Relaxed point defects in InAl2As3 (Cc)

Each is one defect in a periodic cell, named by the atoms that it adds and removes. Nearby atoms may have rearranged, and its site needn't be the most stable one. Unless it was free, the lattice is the bulk crystal's, which may come from another functional.

One interstitial In atom (Al16As24In9, charge +3), loosely relaxed in r2SCAN+rVV10:
49
Lattice="-5.8972 6.152 6.688 -5.8972 -6.152 6.688 8.29 6.152 6.6902" pbc="T T T"
As 0.039 1.246 2.606
In -1.384 -1.067 3.482
As -4.599 -2.866 5.783
As -4.778 0.946 5.769
As -1.071 3.174 5.821
As -4.637 4.99 5.848
As -1.099 -1.153 6.015
As 2.44 4.997 5.951
In -2.338 1.055 6.681
Al 1.221 3.042 6.693
Al -2.256 5.121 6.654
Al 4.759 5.121 6.658
In -4.866 5.15 8.427
As -5.971 -0.999 9.146
As 1.261 2.92 9.146
As 4.581 5.146 9.092
As -2.257 -3.177 9.155
As -5.813 2.815 9.154
As -2.37 5.142 9.189
As -2.28 1.093 9.273
As 1.236 7.313 9.265
Al 0.019 1.017 10.029
Al 3.543 3.13 10.025
Al 3.54 7.171 10.021
Al -7.161 -2.917 10.08
In -3.51 -1.068 10.052
Al -7.165 0.92 10.102
Al -3.443 3.005 10.12
In 0.229 5.089 10.109
Al -3.467 7.283 10.122
As -7.147 1.028 12.519
As -0.101 1.005 12.47
As -3.443 3.196 12.539
As -3.607 7.165 12.533
As 0.103 9.362 12.485
As 0.06 5.006 12.679
In 2.354 1.218 13.219
In -1.13 7.233 13.349
Al 2.381 9.064 13.279
In -4.667 1.033 13.353
Al -8.24 3.027 13.4
Al -1.151 3.019 13.379
Al -4.672 5.129 13.37
Al 2.376 5.136 13.388
As -1.098 2.931 15.848
As -4.84 5.137 15.817
As -1.12 7.327 15.967
In -2.361 5.116 16.489
Al -5.873 3.113 16.726

One interstitial In atom (Al16As24In9, charge +1), relaxed in r2SCAN+rVV10:
49
Lattice="-5.8972 6.152 6.688 -5.8972 -6.152 6.688 8.29 6.152 6.6902" pbc="T T T"
As 0.098 1.114 2.881
In -1.178 -1.132 3.382
As -4.845 1.035 5.747
As -4.636 -2.916 5.848
As -1.143 3.258 5.811
As -4.675 5.038 5.948
As 2.417 5.034 5.901
As -1.142 -1.129 5.975
In -2.38 1.088 6.605
Al 1.176 3.074 6.612
Al 4.719 5.121 6.647
Al -2.349 5.192 6.679
In -5.961 -5.003 7.044
As -5.989 -1.015 9.117
As -5.812 2.954 9.121
As 1.222 3.007 9.058
As 4.687 5.136 9.104
As -2.445 5.158 9.12
As -2.256 -3.21 9.153
As -2.415 1.148 9.212
As 1.274 7.322 9.237
Al -0.123 1.045 9.885
In -3.528 -1.088 9.991
Al -7.023 1.022 10.018
Al -3.535 3.157 10.002
Al 3.593 3.16 9.97
In 0.026 5.142 9.965
Al 3.553 7.118 10.005
Al -7.027 -3.002 10.068
Al -3.434 7.172 10.083
In 2.407 0.897 10.927
As -0.126 1.01 12.449
As -7.156 1.043 12.465
As -3.457 3.238 12.451
As -3.585 7.194 12.514
As 0.099 9.38 12.466
As 0.08 5.017 12.578
In -4.682 1.087 13.318
Al -1.167 3.057 13.285
Al -4.694 5.157 13.315
In -1.104 7.22 13.333
Al -8.234 3.041 13.393
Al 2.385 5.163 13.355
Al 2.381 9.204 13.35
As -0.928 2.731 15.727
As -4.779 5.11 15.767
As -1.032 7.259 15.929
In -2.125 4.81 16.56
Al -5.861 3.116 16.7

One interstitial In atom (Al16As24In9, charge +2, atomic moments summing to 0.6 μB), relaxed in r2SCAN+rVV10:
49
Lattice="-5.8972 6.152 6.688 -5.8972 -6.152 6.688 8.29 6.152 6.6902" pbc="T T T"
As 0.099 1.118 2.856
In -1.159 -1.13 3.387
As -4.648 -2.921 5.808
As -4.828 1.028 5.763
As -1.127 3.248 5.823
As -4.679 5.033 5.908
As 2.421 5.032 5.92
As -1.134 -1.141 5.98
In -2.359 1.078 6.613
Al 1.192 3.063 6.629
Al 4.736 5.121 6.629
Al -2.345 5.185 6.672
In -5.932 -5.025 7.028
As -2.262 -3.2 9.145
As -6.004 -1.009 9.118
As -5.822 2.947 9.116
As 1.245 2.995 9.102
As -2.451 5.146 9.114
As 4.716 5.2 9.085
As -2.433 1.14 9.22
As 1.252 7.321 9.242
Al -0.151 1.048 9.889
Al 3.626 3.243 9.946
In -3.545 -1.095 10.009
Al -7.039 1.024 10.03
Al -3.546 3.153 10.012
In 0.009 5.145 9.995
Al 3.529 7.134 10.023
Al -7.025 -3 10.073
Al -3.427 7.171 10.064
In 2.439 0.904 10.901
As -0.078 1.009 12.428
As -7.157 1.035 12.468
As -3.45 3.224 12.464
As -3.61 7.184 12.498
As 0.094 9.365 12.475
As 0.071 5.031 12.601
In -4.687 1.081 13.325
Al -1.151 3.054 13.275
Al -4.687 5.147 13.325
In -1.148 7.223 13.323
Al 2.374 9.194 13.348
Al -8.236 3.029 13.382
Al 2.374 5.165 13.358
As -0.929 2.713 15.722
As -4.772 5.133 15.794
As -1.074 7.282 15.943
In -2.118 4.794 16.527
Al -5.873 3.116 16.714

In in place of one As atom (Al16As23In9, charge -2), loosely relaxed in r2SCAN+rVV10:
48
Lattice="-5.8972 6.152 6.688 -5.8972 -6.152 6.688 8.29 6.152 6.6902" pbc="T T T"
In 0.119 1.234 2.682
In -1.193 -1.004 3.288
As -4.626 -2.952 5.76
As -4.829 0.999 5.78
As -1.145 -1.191 5.945
As -1.132 3.257 5.86
As -4.66 5.015 5.908
As 2.41 4.984 5.92
In -2.337 1.043 6.627
Al -5.874 -1.056 6.687
Al -5.86 3.045 6.696
Al 1.187 3.01 6.671
Al -2.371 5.149 6.741
Al 4.732 5.142 6.662
As -6.023 -0.998 9.144
As 1.287 2.878 9.134
As 4.591 5.115 9.106
As -2.195 -3.221 9.184
As -2.371 1.124 9.248
As -5.843 2.955 9.158
As -2.374 5.111 9.189
As 1.246 7.284 9.292
In -3.549 -1.119 9.989
Al -7.017 1.035 10.037
Al -0.061 1.01 9.988
Al -3.553 3.121 10.015
Al 3.578 3.111 10.014
In 0.089 5.034 10.01
Al 3.567 7.159 10.009
Al -7.166 -2.971 10.07
Al -3.4 7.144 10.094
As -0.112 1.003 12.415
As -7.158 1.006 12.502
As -3.461 3.211 12.485
As 0.122 9.368 12.505
As 0.092 4.988 12.629
As -3.551 7.148 12.551
In -4.685 1.05 13.364
In 2.359 1.065 13.401
Al -8.253 3.02 13.408
Al -1.157 3.012 13.354
Al -4.723 5.133 13.361
In -1.092 7.207 13.414
As -1.148 2.972 15.813
As -4.8 5.168 15.817
As -1.054 7.294 16.015
Al -5.827 3.142 16.724
In -2.336 5.11 16.696

In in place of one As atom (Al16As23In9, charge -1, atomic moments summing to 0.5 μB), loosely relaxed in r2SCAN+rVV10:
48
Lattice="-5.8972 6.152 6.688 -5.8972 -6.152 6.688 8.29 6.152 6.6902" pbc="T T T"
In 0.013 1.234 2.649
In -1.18 -1.067 3.324
As -4.629 -2.931 5.753
As -4.82 0.991 5.79
As -1.127 3.257 5.898
As -4.642 4.956 5.875
As 2.425 5.003 5.937
As -1.145 -1.191 5.961
In -5.796 -5.125 6.645
Al -5.892 -1.046 6.687
In -2.334 1.039 6.655
Al -5.877 3.021 6.697
Al 1.188 3.038 6.685
Al 4.753 5.147 6.675
Al -2.374 5.151 6.73
As -6.018 -0.964 9.143
As 1.273 2.901 9.143
As 4.614 5.118 9.118
As -2.234 -3.192 9.167
As -5.834 2.932 9.155
As -2.414 5.111 9.179
As -2.333 1.127 9.279
As 1.245 7.289 9.287
In -3.557 -1.079 10.014
Al -7.061 1.044 10.022
Al -0.018 1.007 10.02
Al -3.553 3.101 10.034
Al 3.569 3.117 10.004
In 0.072 5.058 10.014
Al 3.575 7.155 10.019
Al -7.139 -2.896 10.134
Al -3.364 7.16 10.061
As -7.178 1.008 12.49
As -0.037 0.999 12.462
As -3.444 3.195 12.498
As -3.631 7.154 12.505
As 0.109 9.363 12.499
As 0.074 4.995 12.628
In -4.702 1.053 13.36
Al -8.262 3.024 13.389
Al -1.132 3.001 13.365
Al -4.726 5.11 13.36
In -1.138 7.21 13.361
As -1.101 2.945 15.825
As -4.803 5.153 15.816
As -1.097 7.295 15.972
Al -5.841 3.13 16.725
In -2.328 5.088 16.662

As in place of one Al atom (Al31As49In16, charge +2), relaxed in r2SCAN+rVV10:
96
Lattice="4.7007 0 -13.3771 -14.1872 0 -0.0022 -7.0936 12.304 -0.0011" pbc="T T T"
In -9.497 1.072 -13.374
In -2.396 1.052 -13.373
In -5.935 7.224 -13.375
Al -9.491 9.171 -13.372
Al -2.392 9.19 -13.372
Al -13.033 11.286 -13.377
As -5.867 2.946 -10.916
As 1.201 2.929 -10.921
As -9.575 5.137 -10.946
As -2.506 5.138 -10.922
As -9.429 9.08 -10.888
As -2.331 9.099 -10.91
As -13.147 11.3 -10.922
As -6.05 11.282 -10.925
As -2.354 1.133 -10.763
As -13 7.307 -10.774
As -5.892 7.292 -10.767
As -9.451 1.159 -10.737
Al -10.694 3.152 -10.096
In -7.103 5.089 -10.053
In -0.011 5.093 -10.107
Al -10.683 7.131 -10.087
Al -7.113 1.029 -10.042
Al -0.033 0.996 -10.046
Al -3.565 3.111 -10.034
Al -3.565 7.173 -10.042
Al -14.224 9.288 -10.041
Al -7.118 9.263 -10.036
In -10.678 11.238 -10.046
In -3.581 11.242 -10.047
As -7.237 1.032 -7.584
As -0.135 0.986 -7.589
As -10.593 3.17 -7.57
As -3.475 3.21 -7.567
As -10.746 7.171 -7.564
As -3.669 7.157 -7.585
As -7.053 9.348 -7.57
As -14.148 9.377 -7.575
As -14.207 5.022 -7.446
As -7.041 5.01 -7.441
As -10.618 11.133 -7.436
As -17.703 11.166 -7.438
In -4.741 1.052 -6.68
As -11.858 5.123 -6.701
Al -4.719 5.13 -6.676
In -15.408 7.285 -6.653
Al -4.74 9.182 -6.678
Al -15.385 11.305 -6.679
Al -8.298 11.265 -6.679
In -11.887 1.001 -6.649
Al -1.193 2.967 -6.648
Al -8.236 3.062 -6.642
In -8.224 7.188 -6.649
Al -11.887 9.21 -6.642
As -8.208 2.927 -4.201
As -1.143 2.944 -4.204
As -11.916 5.127 -4.21
As -4.854 5.137 -4.23
As -11.763 9.106 -4.203
As -4.67 9.099 -4.216
As -15.486 11.286 -4.231
As -8.392 11.289 -4.23
As -11.778 1.117 -4.064
As -4.693 1.129 -4.075
As -15.355 7.281 -4.061
As -8.232 7.307 -4.061
Al -13.04 3.053 -3.351
Al -13.039 7.218 -3.354
Al -9.454 1 -3.33
Al -2.374 1 -3.335
Al -5.899 3.111 -3.331
In -9.382 5.088 -3.333
In -2.395 5.083 -3.326
Al -5.898 7.171 -3.336
Al -16.564 9.279 -3.328
Al -9.46 9.282 -3.324
In -13.026 11.25 -3.322
In -5.93 11.222 -3.323
As -9.568 1.005 -0.885
As -2.479 1.009 -0.884
As -12.931 3.217 -0.894
As -5.858 3.197 -0.873
As -13.103 7.152 -0.9
As -6.027 7.17 -0.886
As -16.491 9.357 -0.868
As -9.394 9.361 -0.87
As -16.518 5.009 -0.726
As -9.426 5.015 -0.728
As -20.061 11.175 -0.72
As -12.967 11.152 -0.719
Al -10.632 3.023 -0.005
Al -3.557 3.026 -0.014
Al -14.19 5.133 -0.031
Al -7.084 5.135 -0.012
In -17.743 7.217 -0.017
Al -10.64 11.284 -0.002

As in place of one In atom (Al32As49In15, charge +2), relaxed in r2SCAN+rVV10:
96
Lattice="4.7007 0 -13.3771 -14.1872 0 -0.0022 -7.0936 12.304 -0.0011" pbc="T T T"
As -9.482 1.054 -13.364
In -2.374 1.063 -13.362
Al -2.39 5.146 -13.372
In -13.042 7.233 -13.363
In -5.95 7.194 -13.362
Al -9.483 9.18 -13.366
Al -12.998 11.34 -13.353
Al -5.898 2.988 -13.342
Al 1.171 3.079 -13.337
Al -9.534 5.138 -13.345
Al -2.446 9.194 -13.338
Al -5.917 11.244 -13.341
As -9.433 1.124 -10.879
As 1.21 2.948 -10.896
As -5.854 2.962 -10.898
As -2.498 5.145 -10.919
As -9.572 5.15 -10.91
As -9.417 9.091 -10.904
As -2.304 9.086 -10.898
As -13.118 11.278 -10.919
As -6.056 11.293 -10.907
As -2.346 1.139 -10.762
As -12.978 7.287 -10.765
As -5.885 7.296 -10.765
Al -7.049 1.013 -10.074
Al -10.683 3.157 -10.072
Al -0.029 1.018 -10.021
Al -3.548 3.123 -10.017
In -7.101 5.103 -10.016
In -0.033 5.106 -10.021
Al -10.661 7.172 -10.017
Al -3.568 7.164 -10.02
Al -14.189 9.261 -10.019
Al -7.12 9.259 -10.02
In -10.642 11.237 -10.022
In -3.593 11.189 -10.049
As -7.232 1.012 -7.615
As -0.129 1.01 -7.572
As -10.573 3.178 -7.603
As -3.507 3.214 -7.555
As -10.764 7.144 -7.563
As -3.667 7.176 -7.565
As -14.132 9.354 -7.565
As -7.047 9.358 -7.562
As -14.162 5.009 -7.421
As -7.063 5.016 -7.417
As -17.692 11.182 -7.445
As -10.625 11.153 -7.416
In -11.843 1.062 -6.714
In -4.734 1.06 -6.687
Al -8.277 3.034 -6.702
Al -1.202 3.034 -6.704
Al -11.836 5.105 -6.698
Al -4.739 5.149 -6.687
In -15.381 7.215 -6.688
In -8.291 7.214 -6.686
Al -11.835 9.166 -6.682
Al -4.745 9.201 -6.69
Al -15.367 11.283 -6.709
Al -8.296 11.281 -6.71
As -15.476 11.29 -4.252
As -8.204 2.945 -4.236
As -1.137 2.966 -4.235
As -11.942 5.103 -4.212
As -4.851 5.151 -4.231
As -11.771 9.085 -4.217
As -4.677 9.129 -4.203
As -8.404 11.27 -4.248
As -11.761 1.142 -4.098
As -15.332 7.3 -4.077
As -8.239 7.286 -4.076
As -4.673 1.134 -4.035
Al -9.433 1.016 -3.37
Al -2.314 1.014 -3.388
Al -13.036 3.07 -3.377
In -9.457 5.079 -3.359
In -2.382 5.113 -3.355
Al -13.009 7.152 -3.356
Al -5.916 7.184 -3.351
Al -16.553 9.283 -3.35
In -5.939 11.285 -3.391
Al -5.905 3.127 -3.344
Al -9.474 9.251 -3.348
In -13.01 11.228 -3.349
As -9.536 1.015 -0.912
As -2.369 1.018 -0.856
As -5.828 3.203 -0.877
As -13.12 7.126 -0.896
As -6.027 7.212 -0.891
As -9.411 9.34 -0.882
As -16.515 9.382 -0.883
As -12.992 3.105 -0.829
As -16.524 5.033 -0.748
As -9.441 4.992 -0.746
As -12.939 11.174 -0.739
As -20.107 11.272 -0.716
